Relaxed crystal structures

La3TiBi5 (P63/mcm), relaxed in r2SCAN+rVV10:
{"group": "P6_3/mcm", "cell": {"a": 9.751, "c": 6.455}, "sites": [["La", "6g", 0.3813, 0, 0.25], ["Ti", "2b", 0, 0, 0], ["Bi", "4d", "1/3", "2/3", 0], ["Bi", "6g", 0.7496, 0, 0.25]]}

Th3MgBi5 (P63/mcm), relaxed in r2SCAN+rVV10:
{"group": "P6_3/mcm", "cell": {"a": 9.666, "c": 6.527}, "sites": [["Th", "6g", 0.3795, 0, 0.25], ["Mg", "2b", 0, 0, 0], ["Bi", "4d", "1/3", "2/3", 0], ["Bi", "6g", 0.7336, 0, 0.25]]}

La3HfBi5 (P63/mcm), relaxed in r2SCAN+rVV10:
{"group": "P6_3/mcm", "cell": {"a": 9.812, "c": 6.507}, "sites": [["La", "6g", 0.3811, 0, 0.25], ["Hf", "2b", 0, 0, 0], ["Bi", "4d", "1/3", "2/3", 0], ["Bi", "6g", 0.7416, 0, 0.25]]}

Y3HfSb5 (P63/mcm), relaxed in r2SCAN+rVV10:
{"group": "P6_3/mcm", "cell": {"a": 9.292, "c": 6.188}, "sites": [["Y", "6g", 0.3819, 0, 0.25], ["Hf", "2b", 0, 0, 0], ["Sb", "4d", "1/3", "2/3", 0], ["Sb", "6g", 0.7337, 0, 0.25]]}

La3HfBi5 (P63/mcm), relaxed in r2SCAN:
{"group": "P6_3/mcm", "cell": {"a": 9.873, "c": 6.549}, "sites": [["La", "6g", 0.3805, 0, 0.25], ["Hf", "2b", 0, 0, 0], ["Bi", "4d", "1/3", "2/3", 0], ["Bi", "6g", 0.7427, 0, 0.25]]}
